Relaxed structures: P63/mmc WS2(0001) on F-43m InAs(111)A

7 cells of WS2(0001) on 4 of InAs(111)A, with [1-540] along [10-1]; the film is strained by +2.7% and +2.7% in the plane and −0.8% along its normal. The learned potential PET-MAD placed the film on the substrate, for up to three pairs of terminations. DFT then relaxed up to 6 Å on each side of the interface, with the rest of the substrate held and the rest of the film rigid, and the same atoms of each slab alone.

The strained slab of P63/mmc WS2(0001) alone (56 S and 28 W atoms), relaxed in r2SCAN+rVV10:
84
Lattice="8.6093 0 0 -4.3047 7.4559 0 0 0 34.56" pbc="T T F"
S 6.777 0.359 6.515
S 1.242 1.425 6.515
S 4.317 2.49 6.515
S -1.218 3.555 6.515
S 1.857 4.62 6.515
S 4.932 5.685 6.515
S -0.603 6.75 6.515
W 0.011 0.005 8.049
W 3.086 1.07 8.049
W 6.161 2.135 8.049
W 0.626 3.2 8.049
W 3.701 4.265 8.049
W -1.833 5.33 8.049
W 1.241 6.395 8.05
S 6.777 0.359 9.584
S 1.242 1.424 9.584
S 4.317 2.489 9.584
S -1.218 3.554 9.584
S 1.857 4.62 9.584
S 4.932 5.685 9.584
S -0.603 6.75 9.584
S 3.088 1.061 12.662
S 6.163 2.126 12.662
S 0.628 3.191 12.662
S 3.703 4.256 12.662
S -1.831 5.322 12.662
S 1.243 6.387 12.662
S -4.291 7.452 12.662
W 6.778 0.352 14.201
W 1.243 1.417 14.201
W 4.318 2.482 14.201
W -1.216 3.547 14.201
W 1.858 4.612 14.201
W 4.933 5.677 14.201
W -0.602 6.742 14.201
S 3.088 1.061 15.74
S 6.163 2.126 15.74
S 0.628 3.191 15.74
S 3.703 4.256 15.74
S -1.832 5.322 15.74
S 1.243 6.387 15.74
S -4.292 7.452 15.74
S 6.768 0.359 18.816
S 1.233 1.424 18.816
S 4.308 2.49 18.816
S -1.227 3.555 18.816
S 1.848 4.62 18.816
S 4.923 5.685 18.816
S -0.612 6.75 18.816
W 0.004 0.004 20.355
W 3.078 1.069 20.355
W 6.153 2.134 20.355
W 0.619 3.199 20.355
W 3.693 4.265 20.355
W -1.841 5.33 20.355
W 1.234 6.395 20.355
S 6.768 0.358 21.894
S 1.233 1.424 21.894
S 4.308 2.489 21.894
S -1.227 3.554 21.894
S 1.848 4.619 21.894
S 4.923 5.684 21.894
S -0.612 6.749 21.894
S 0.009 0.004 24.951
S 3.083 1.07 24.951
S 6.158 2.135 24.951
S 0.623 3.2 24.951
S 3.698 4.265 24.951
S -1.836 5.33 24.951
S 1.238 6.395 24.951
W 6.772 0.358 26.49
W 1.237 1.423 26.49
W 4.312 2.489 26.49
W -1.222 3.554 26.49
W 1.852 4.619 26.49
W 4.927 5.684 26.49
W -0.608 6.749 26.49
S 0.009 0.003 28.029
S 3.084 1.068 28.029
S 6.158 2.133 28.029
S 0.624 3.198 28.029
S 3.699 4.263 28.029
S -1.836 5.328 28.029
S 1.239 6.394 28.029

The interface (28 As, 28 In, 56 S and 28 W atoms), relaxed in r2SCAN+rVV10:
140
Lattice="8.6093 0 0 -4.3047 7.4559 0 0 0 60.48" pbc="T T F"
As 4.307 2.415 6.647
As -2.089 6.244 6.646
As 2.097 6.245 6.647
In 2.574 3.971 7.824
In 6.053 3.959 7.815
In 4.309 6.977 7.815
In 0.003 7.455 7.812
As 0 0.017 10.407
As -2.137 3.715 10.411
As 2.136 3.714 10.413
As 0 7.451 10.442
In 2.167 1.229 11.295
In 6.443 1.23 11.295
In -0.002 4.984 11.296
In 4.304 4.97 11.306
As 2.152 1.243 13.931
As 6.457 1.243 13.931
As 0 4.971 13.931
As 4.305 4.971 13.931
In 0 2.485 14.81
In 4.305 2.485 14.81
In -2.152 6.213 14.81
In 2.152 6.213 14.81
As 0 2.485 17.446
As 4.305 2.485 17.446
As -2.152 6.213 17.446
As 2.152 6.213 17.446
In 0 0 18.325
In 4.305 0 18.325
In -2.152 3.728 18.325
In 2.152 3.728 18.325
As 0 0 20.961
As 4.305 0 20.961
As -2.152 3.728 20.961
As 2.152 3.728 20.961
In 2.152 1.243 21.839
In 6.457 1.243 21.839
In 0 4.971 21.839
In 4.305 4.971 21.839
As 2.152 1.243 24.475
As 6.457 1.243 24.475
As 0 4.971 24.475
As 4.305 4.971 24.475
In -0.013 2.492 25.279
In 4.315 2.491 25.282
In -2.151 6.202 25.288
In 2.148 6.216 25.506
As 0.063 2.451 27.913
As 4.26 2.499 27.919
As -2.194 6.248 27.929
As 2.168 6.208 28.329
In -2.128 3.715 28.372
In 4.235 0.038 28.933
In 0.045 0.063 29.093
In 2.135 3.662 29.075
As 2.183 1.239 30.375
S 7.701 0.21 32.448
S 5.249 2.335 32.44
S -0.297 3.412 32.439
S 2.777 4.466 32.448
S -2.765 5.529 32.441
S 0.318 6.597 32.446
S 2.167 1.269 32.613
W 4.077 0.903 34.004
W 7.092 1.99 33.976
W 1.529 3.107 34.002
W 4.625 4.106 33.974
W -0.919 5.176 33.974
W 2.166 6.243 33.969
W -3.414 7.258 34.005
S 7.674 0.209 35.517
S 2.163 1.273 35.493
S 5.258 2.351 35.515
S -0.311 3.414 35.517
S 2.79 4.486 35.515
S -2.757 5.511 35.516
S 0.328 6.574 35.513
S 5.855 0.555 38.636
S 0.321 1.62 38.636
S 3.396 2.685 38.636
S -2.139 3.75 38.636
S 0.936 4.815 38.636
S 4.01 5.88 38.636
S -1.524 6.945 38.636
W 4.011 0.91 40.175
W 7.085 1.975 40.175
W 1.551 3.04 40.175
W 4.625 4.106 40.175
W -0.909 5.171 40.175
W 2.166 6.236 40.175
W -3.369 7.301 40.175
S 5.855 0.554 41.714
S 0.32 1.62 41.714
S 3.395 2.685 41.714
S -2.139 3.75 41.714
S 0.935 4.815 41.714
S 4.01 5.88 41.714
S -1.524 6.945 41.714
S 4 0.918 44.79
S 7.075 1.983 44.79
S 1.54 3.048 44.79
S 4.615 4.113 44.79
S -0.919 5.178 44.79
S 2.155 6.244 44.79
S -3.379 7.309 44.79
W 5.846 0.563 46.329
W 0.311 1.628 46.329
W 3.386 2.693 46.329
W -2.149 3.758 46.329
W 0.926 4.823 46.329
W 4.001 5.888 46.329
W -1.534 6.954 46.329
S 4 0.917 47.869
S 7.075 1.982 47.869
S 1.54 3.047 47.869
S 4.615 4.112 47.869
S -0.919 5.178 47.869
S 2.155 6.243 47.869
S -3.379 7.308 47.869
S 5.85 0.563 50.925
S 0.316 1.628 50.925
S 3.391 2.693 50.925
S -2.144 3.759 50.925
S 0.931 4.824 50.925
S 4.006 5.889 50.925
S -1.529 6.954 50.925
W 4.005 0.917 52.464
W 7.079 1.982 52.464
W 1.545 3.047 52.464
W 4.62 4.112 52.464
W -0.915 5.177 52.464
W 2.16 6.243 52.464
W -3.375 7.308 52.464
S 5.851 0.561 54.004
S 0.316 1.627 54.004
S 3.391 2.692 54.004
S -2.143 3.757 54.004
S 0.931 4.822 54.004
S 4.006 5.887 54.004
S -1.529 6.952 54.004
